Relaxed crystal structures

Rb2GeIr3O12 (R-3m), relaxed in r2SCAN:
{"group": "R-3m", "cell": {"a": 7.123, "c": 17.106}, "sites": [["Rb", "6c", 0, 0, 0.3722], ["Ge", "3a", 0, 0, 0], ["Ir", "9d", 0.5, 0, 0.5], ["O", "18h", 0.8738, 0.1262, 0.0603], ["O", "18h", 0.1304, 0.8696, 0.191]]}

BaGeIrO6 (P312), relaxed in r2SCAN:
{"group": "P312", "cell": {"a": 5.109, "c": 5.809}, "sites": [["Ba", "1a", 0, 0, 0], ["Ir", "1d", "1/3", "2/3", 0.5], ["Ge", "1f", "2/3", "1/3", 0.5], ["O", "6l", 0.3833, 0.0039, 0.3169]]}

BaTiIrO6 (P312), relaxed in r2SCAN:
{"group": "P312", "cell": {"a": 5.192, "c": 5.76}, "sites": [["Ba", "1a", 0, 0, 0], ["Ir", "1d", "1/3", "2/3", 0.5], ["Ti", "1f", "2/3", "1/3", 0.5], ["O", "6l", 0.3815, 0.9948, 0.3119]]}

FeIrO3 (P63/mmc), relaxed in r2SCAN:
{"group": "P6_3/mmc", "cell": {"a": 3.226, "c": 12.126}, "sites": [["Ir", "2a", 0, 0, 0], ["Fe", "2c", "1/3", "2/3", 0.25], ["O", "2b", 0, 0, 0.25], ["O", "4f", "1/3", "2/3", 0.0768]]}

Fe3ScIr2O9 (P63/mcm), relaxed in r2SCAN:
{"group": "P6_3/mcm", "cell": {"a": 5.598, "c": 12.177}, "sites": [["Sc", "2b", 0, 0, 0], ["Ir", "4d", "1/3", "2/3", 0], ["Fe", "6g", 0.3369, 0, 0.25], ["O", "2a", 0, 0, 0.25], ["O", "4c", "1/3", "2/3", 0.25], ["O", "12k", 0.3426, 0, 0.0811]]}

Cu3ScIr2O6 (P63/mcm), relaxed in r2SCAN:
{"group": "P6_3/mcm", "cell": {"a": 5.371, "c": 11.633}, "sites": [["Sc", "2b", 0, 0, 0], ["Ir", "4d", "1/3", "2/3", 0], ["Cu", "6g", 0.3651, 0, 0.25], ["O", "12k", 0.3414, 0, 0.0924]]}

CuIrO2 (P63/mmc), relaxed in r2SCAN:
{"group": "P6_3/mmc", "cell": {"a": 3.192, "c": 11.075}, "sites": [["Ir", "2a", 0, 0, 0], ["Cu", "2c", "1/3", "2/3", 0.25], ["O", "4f", "1/3", "2/3", 0.0844]]}

Fe3GaIr2O9 (P63/mcm), relaxed in r2SCAN:
{"group": "P6_3/mcm", "cell": {"a": 5.553, "c": 12.091}, "sites": [["Ga", "2b", 0, 0, 0], ["Ir", "4d", "1/3", "2/3", 0], ["Fe", "6g", 0.3344, 0, 0.25], ["O", "2a", 0, 0, 0.25], ["O", "4c", "1/3", "2/3", 0.25], ["O", "12k", 0.3319, 0, 0.0778]]}

Fe3AlIr2O9 (P63/mcm), relaxed in r2SCAN:
{"group": "P6_3/mcm", "cell": {"a": 5.51, "c": 12.084}, "sites": [["Al", "2b", 0, 0, 0], ["Ir", "4d", "1/3", "2/3", 0], ["Fe", "6g", 0.3339, 0, 0.25], ["O", "2a", 0, 0, 0.25], ["O", "4c", "1/3", "2/3", 0.25], ["O", "12k", 0.3206, 0, 0.0769]]}

Fe6ScGa2Ir3O18 (P-31m), relaxed in r2SCAN:
{"group": "P-31m", "cell": {"a": 5.56, "c": 12.096}, "sites": [["Sc", "1a", 0, 0, 0], ["Ir", "2c", "1/3", "2/3", 0], ["Ir", "1b", 0, 0, 0.5], ["Ga", "2d", "1/3", "2/3", 0.5], ["Fe", "6k", 0.3338, 0, 0.253], ["O", "2e", 0, 0, 0.2402], ["O", "4h", "1/3", "2/3", 0.2557], ["O", "6k", 0.3445, 0, 0.0822], ["O", "6k", 0.3339, 0, 0.4229]]}

Fe2AlIrO6 (Pnnm), relaxed in r2SCAN:
{"group": "Pnnm", "cell": {"a": 12.047, "b": 5.446, "c": 3.178}, "sites": [["Ir", "2a", 0, 0, 0], ["Al", "2d", 0, 0.5, 0.5], ["Fe", "4g", 0.2461, 0.3201, 0], ["O", "4g", 0.2489, -0.0089, 0], ["O", "4g", 0.0777, 0.3465, 0], ["O", "4g", 0.4244, 0.314, 0]]}
